Relaxed structures: Fm-3m TaC(100) on P63/mmc Cd(10-10)

10 cells of TaC(100) on 6 of Cd(10-10), with [001] along [1-210]; the film is strained by +3.4% and −3.3% in the plane and +0.1% along its normal. The learned potential PET-MAD placed the film on the substrate, for up to three pairs of terminations. DFT then relaxed up to 6 Å on each side of the interface, with the rest of the substrate held and the rest of the film rigid, and the same atoms of each slab alone.

The strained slab of Fm-3m TaC(100) alone (60 C and 60 Ta atoms), relaxed in r2SCAN+rVV10:
120
Lattice="-8.9427 0 0 -2.9809 -11.0972 0 0 0 25.6" pbc="T T F"
C -11.169 -10.633 7.164
C -6.697 -10.633 7.164
C -8.784 -8.414 7.163
C -4.313 -8.414 7.164
C -6.399 -6.194 7.163
C -1.928 -6.194 7.163
C -8.486 -3.975 7.163
C -4.015 -3.975 7.164
C -6.101 -1.756 7.163
C -1.63 -1.756 7.164
Ta -8.933 -10.633 7.36
Ta -4.462 -10.633 7.36
Ta -11.02 -8.414 7.36
Ta -6.548 -8.414 7.36
Ta -8.635 -6.194 7.36
Ta -4.164 -6.194 7.36
Ta -6.25 -3.975 7.36
Ta -1.779 -3.975 7.36
Ta -8.337 -1.756 7.36
Ta -3.865 -1.755 7.36
C -8.933 -10.633 9.43
C -4.462 -10.633 9.43
C -11.02 -8.414 9.43
C -6.548 -8.414 9.43
C -8.635 -6.194 9.43
C -4.163 -6.194 9.43
C -6.25 -3.975 9.43
C -1.779 -3.975 9.43
C -8.337 -1.755 9.43
C -3.865 -1.755 9.43
Ta -11.168 -10.633 9.484
Ta -6.698 -10.633 9.484
Ta -8.784 -8.414 9.484
Ta -4.313 -8.414 9.484
Ta -6.399 -6.194 9.484
Ta -1.928 -6.194 9.484
Ta -8.486 -3.975 9.484
Ta -4.014 -3.975 9.484
Ta -6.101 -1.755 9.484
Ta -1.629 -1.756 9.484
Ta -8.933 -10.633 11.637
Ta -4.461 -10.633 11.637
Ta -11.02 -8.414 11.637
Ta -6.548 -8.414 11.637
Ta -8.635 -6.194 11.637
Ta -4.163 -6.194 11.637
Ta -6.25 -3.975 11.637
Ta -1.779 -3.975 11.637
Ta -8.337 -1.755 11.637
Ta -3.865 -1.755 11.637
C -11.169 -10.633 11.698
C -6.697 -10.633 11.698
C -8.784 -8.414 11.698
C -4.313 -8.414 11.698
C -6.399 -6.194 11.698
C -1.928 -6.194 11.698
C -8.486 -3.975 11.698
C -4.015 -3.975 11.698
C -6.101 -1.755 11.698
C -1.63 -1.755 11.698
Ta -11.169 -10.633 13.908
C -8.933 -10.633 13.908
Ta -6.697 -10.633 13.908
C -4.462 -10.633 13.908
C -11.02 -8.414 13.908
Ta -8.784 -8.414 13.908
C -6.548 -8.414 13.908
Ta -4.313 -8.414 13.908
C -8.635 -6.194 13.908
Ta -6.399 -6.194 13.908
C -4.164 -6.194 13.908
Ta -1.928 -6.194 13.908
Ta -8.486 -3.975 13.908
C -6.25 -3.975 13.908
Ta -4.014 -3.975 13.908
C -1.779 -3.975 13.908
C -8.337 -1.755 13.908
Ta -6.101 -1.755 13.908
C -3.865 -1.755 13.908
Ta -1.63 -1.755 13.908
Ta -8.933 -10.634 16.081
Ta -4.462 -10.634 16.081
Ta -11.019 -8.414 16.081
Ta -6.548 -8.414 16.081
Ta -8.635 -6.195 16.081
Ta -4.163 -6.195 16.081
Ta -6.25 -3.975 16.081
Ta -1.779 -3.975 16.081
Ta -8.337 -1.756 16.081
Ta -3.865 -1.756 16.081
C -11.17 -10.634 16.155
C -6.698 -10.634 16.155
C -8.785 -8.415 16.155
C -4.314 -8.415 16.155
C -6.4 -6.195 16.155
C -1.929 -6.195 16.155
C -8.487 -3.976 16.155
C -4.016 -3.976 16.155
C -6.102 -1.756 16.155
C -1.631 -1.756 16.155
Ta -11.167 -10.632 18.213
Ta -6.696 -10.632 18.213
Ta -8.782 -8.413 18.213
Ta -4.311 -8.413 18.213
Ta -6.398 -6.193 18.213
Ta -1.926 -6.193 18.213
Ta -8.484 -3.974 18.213
Ta -4.013 -3.974 18.213
Ta -6.1 -1.754 18.213
Ta -1.628 -1.754 18.213
C -8.932 -10.634 18.432
C -4.461 -10.634 18.432
C -11.019 -8.414 18.432
C -6.547 -8.414 18.432
C -8.634 -6.195 18.432
C -4.163 -6.195 18.432
C -6.249 -3.975 18.432
C -1.778 -3.975 18.432
C -8.336 -1.756 18.432
C -3.865 -1.756 18.432
